Relaxed crystal structures

VAu3 (P4/mmm), relaxed in LDA:
{"group": "P4/mmm", "cell": {"a": 2.805, "c": 7.947}, "sites": [["V", "1a", 0, 0, 0], ["Au", "2h", 0.5, 0.5, 0.2319], ["Au", "1b", 0, 0, 0.5]]}
